Relaxed surfaces of HgZn3BeSe5 (P1)

Miller indices refer to the conventional cell with roughly a = 6.9 Å, b = 6.9 Å, c = 5.6 Å, alpha = 65.9°, beta = 65.9°, gamma = 80.4°. A slab's termination, or an adsorbate's site, needn't be the most stable one. Unless it was free, the lattice is the bulk crystal's, which may come from another functional.

A (130) slab (6 Be, 6 Hg, 30 Se and 18 Zn atoms), relaxed in r2SCAN+rVV10 with the first 20 atoms held:
60
Lattice="5.6509 0 0 0.0141 19.8868 0 0 0 24.3138" pbc="T T F"
Se 1.304 10.041 11.043
Se 1.524 14.034 11.036
Se 1.418 1.844 11.128
Zn 0.007 7.985 11.125
Zn 0.018 12.104 11.132
Zn 5.66 15.964 11.128
Be 0.012 0.098 11.19
Hg 0.021 4.091 11.203
Se 1.637 6.169 11.282
Se 1.215 18.091 11.294
Se 4.34 0.137 13.02
Se 4.135 16.03 13.026
Zn 2.825 2.066 13.111
Se 4.249 7.834 13.111
Zn 2.838 13.974 13.108
Zn 2.849 18.093 13.115
Be 2.842 6.088 13.173
Hg 2.852 10.081 13.186
Se 4.032 4.193 13.277
Se 4.468 12.158 13.265
Se 1.325 17.986 6.782
Se 1.535 2.083 6.996
Se 1.468 9.686 7.012
Se 1.376 6.164 7.142
Se 1.781 14.085 7.194
Zn 0.371 0.111 7.624
Hg 0.406 11.948 7.648
Zn 0.399 15.967 7.641
Zn 0.388 4.061 7.668
Be 0.369 7.973 7.725
Hg 2.683 17.979 9.045
Zn 2.787 2.003 9.079
Se 4.105 4.06 9.058
Zn 2.812 6.12 9.097
Se 4.329 8.048 9.084
Zn 2.773 9.978 9.057
Be 2.832 13.993 9.143
Se 4.219 15.786 9.166
Se 4.374 0.143 9.341
Se 4.019 12.091 9.295
Se 1.282 2.131 15.032
Se 1.475 6.137 14.969
Se 1.38 13.854 15.071
Zn 5.622 0.077 15.152
Zn 5.612 4.19 15.199
Zn 5.597 8.068 15.184
Be 0.011 12.079 15.2
Se 1.597 18.102 15.2
Se 1.212 10.178 15.262
Hg 5.544 16.05 15.31
Zn 3.216 6.145 16.601
Zn 3.219 10.162 16.573
Zn 3.186 14.071 16.613
Be 3.201 17.98 16.636
Hg 3.291 2.084 16.73
Se 4.474 12.128 17.07
Se 4.301 8.151 17.24
Se 4.386 19.68 17.222
Se 4.477 4.281 17.357
Se 4.004 16.145 17.446

A (032) slab (6 Be, 6 Hg, 30 Se and 18 Zn atoms), relaxed in r2SCAN+rVV10 with the first 20 atoms held:
60
Lattice="6.9149 0 0 2.3775 16.2291 0 0 0 24.3741" pbc="T T F"
Se 6.961 12.025 11.042
Zn 4.757 3.099 11.138
Se 2.452 9.039 11.055
Se 7.018 2.156 11.183
Hg 2.44 6.397 11.209
Zn 6.983 9.594 11.186
Zn 4.673 12.835 11.199
Be 2.464 16.127 11.205
Se 4.924 5.533 11.346
Se 4.534 15.269 11.29
Se 3.471 2.267 13.028
Se 8.255 15.51 13.041
Zn 3.645 9.57 13.124
Zn 1.183 3.077 13.185
Be 5.889 6.369 13.191
Se 5.906 8.627 13.169
Hg 8.243 12.868 13.195
Zn 5.871 16.065 13.172
Se 1.044 5.511 13.276
Se 3.812 12.004 13.332
Se 4.581 15.314 6.812
Se 7.1 12.381 6.957
Se 6.814 2.425 7.123
Se 4.809 5.434 7.126
Se 2.775 8.886 7.231
Hg 7.361 9.905 7.647
Zn 4.944 13.11 7.65
Zn 0.258 0.146 7.685
Be 4.966 3.374 7.746
Zn 2.81 6.559 7.713
Hg 5.784 16.046 9.034
Se 3.534 2.494 9.1
Zn 1.136 3.104 9.114
Se 1.152 5.54 9.071
Zn 8.197 12.857 9.073
Zn 5.771 6.345 9.168
Be 3.574 9.626 9.162
Se 3.557 11.914 9.201
Se 5.658 8.785 9.294
Se 8.323 15.288 9.417
Se 4.746 5.696 15
Se 2.365 8.717 15.03
Se 4.748 15.104 15.113
Zn 2.361 6.278 15.225
Be 4.744 12.842 15.237
Zn 2.462 16.038 15.19
Se 7.178 2.252 15.277
Hg 4.631 3.055 15.315
Zn 6.982 9.489 15.254
Se 6.824 11.964 15.288
Zn 6.31 6.441 16.648
Zn 8.442 13.111 16.605
Zn 3.741 0.056 16.679
Be 1.583 3.242 16.672
Hg 4.012 9.816 16.756
Se 3.711 12.345 17.136
Se 8.244 15.386 17.238
Se 1.412 5.318 17.253
Se 6.214 8.681 17.428
Se 3.337 2.269 17.464

A (2-12) slab (6 Be, 6 Hg, 30 Se and 18 Zn atoms), relaxed in r2SCAN+rVV10 with the first 20 atoms held:
60
Lattice="6.9105 0 0 2.3846 16.2377 0 0 0 24.3846" pbc="T T F"
Se 5.617 8.877 11.042
Se 3.709 2.395 11.109
Hg 1.17 3.136 11.21
Se 1.187 5.78 11.188
Be 3.52 9.646 11.204
Zn 8.217 12.952 11.196
Zn 5.906 16.199 11.203
Zn 5.759 6.446 11.269
Se 3.5 11.884 11.356
Se 8.223 15.401 11.352
Se 4.507 15.35 13.028
Se 2.599 8.868 13.095
Zn 4.722 3.187 13.182
Zn 2.412 6.434 13.189
Hg 6.97 9.609 13.196
Se 6.988 12.253 13.174
Be 2.41 16.119 13.19
Se 6.916 2.119 13.342
Se 4.729 5.636 13.338
Zn 4.65 12.919 13.255
Se 3.224 12.18 6.884
Se 1.468 5.684 7.013
Se 5.834 9.182 7.012
Se 8.232 15.222 7.182
Se 3.677 2.503 7.283
Zn 3.872 0.179 7.738
Zn 1.532 3.425 7.739
Hg 6.09 6.703 7.665
Zn 3.709 10.001 7.722
Be 8.389 13.135 7.723
Se 6.738 2.375 9.047
Zn 2.378 6.427 9.131
Zn 6.959 9.709 9.11
Hg 4.53 12.85 9.07
Be 4.635 3.168 9.168
Se 7.12 12.163 9.173
Se 4.66 15.49 9.238
Zn 9.22 16.162 9.206
Se 4.598 5.412 9.373
Se 2.378 8.898 9.383
Se 1.018 5.563 15.031
Se 8.338 15.331 15.032
Se 3.48 2.442 15.169
Be 5.827 6.328 15.242
Zn 8.151 12.909 15.241
Zn 1.137 3.119 15.318
Se 5.756 8.596 15.317
Zn 3.532 9.642 15.26
Se 3.586 12.108 15.289
Hg 5.766 16.02 15.3
Zn 0.43 0.027 16.735
Zn 5.096 3.32 16.681
Hg 2.71 6.627 16.724
Zn 7.211 9.912 16.672
Be 4.964 13.065 16.665
Se 5.039 5.636 17.197
Se 6.876 12.21 17.191
Se 7.113 2.299 17.411
Se 2.416 9.112 17.359
Se 4.714 15.041 17.502

A (3-10) slab (6 Be, 6 Hg, 30 Se and 18 Zn atoms), relaxed in r2SCAN+rVV10 with the first 20 atoms held:
60
Lattice="5.6509 0 0 -0.0112 19.8332 0 0 0 24.4285" pbc="T T F"
Se 4.237 9.856 11.047
Zn 5.645 7.87 11.246
Zn -0.004 11.84 11.222
Hg 0.017 3.828 11.305
Se 4.12 5.971 11.29
Se 4.333 13.911 11.306
Be 0.004 15.741 11.289
Se 4.028 1.752 11.382
Se 4.449 17.631 11.393
Zn 0 19.765 11.364
Se 1.41 15.783 13.036
Zn 2.818 13.797 13.234
Zn 2.819 17.767 13.211
Se 1.516 0.005 13.294
Be 2.839 1.835 13.278
Hg 2.84 9.755 13.293
Se 1.293 11.898 13.279
Se 1.633 3.725 13.381
Zn 2.834 5.859 13.352
Se 1.201 7.679 13.371
Se 4.291 17.885 6.881
Se 3.972 13.975 7.105
Se 4.248 2.122 7.239
Se 4.32 5.735 7.225
Se 3.912 9.658 7.287
Zn 5.288 0.045 7.721
Zn 5.239 15.877 7.741
Be 5.3 3.915 7.843
Hg 5.248 11.83 7.757
Zn 5.287 7.808 7.866
Se 1.421 3.944 9.076
Zn 2.842 1.96 9.211
Zn 2.867 5.914 9.165
Be 2.855 9.799 9.23
Hg 2.975 17.726 9.161
Se 1.375 0.02 9.335
Se 1.525 7.963 9.334
Zn 2.884 13.82 9.277
Se 1.636 11.702 9.388
Se 1.257 15.679 9.433
Se 4.293 1.881 15.027
Se 4.169 17.786 15.237
Zn 0.08 3.866 15.325
Se 4.358 5.931 15.263
Be 0.024 7.776 15.32
Se 4.079 13.624 15.314
Zn 0.036 19.717 15.304
Se 4.457 9.662 15.377
Zn 0.04 11.774 15.39
Hg 0.135 15.678 15.396
Zn 2.458 5.872 16.719
Zn 2.464 9.816 16.695
Hg 2.416 1.783 16.835
Be 2.487 13.671 16.763
Zn 2.419 17.583 16.836
Se 1.225 7.847 17.18
Se 1.459 11.872 17.357
Se 1.231 3.987 17.471
Se 1.124 19.474 17.473
Se 1.596 15.469 17.567
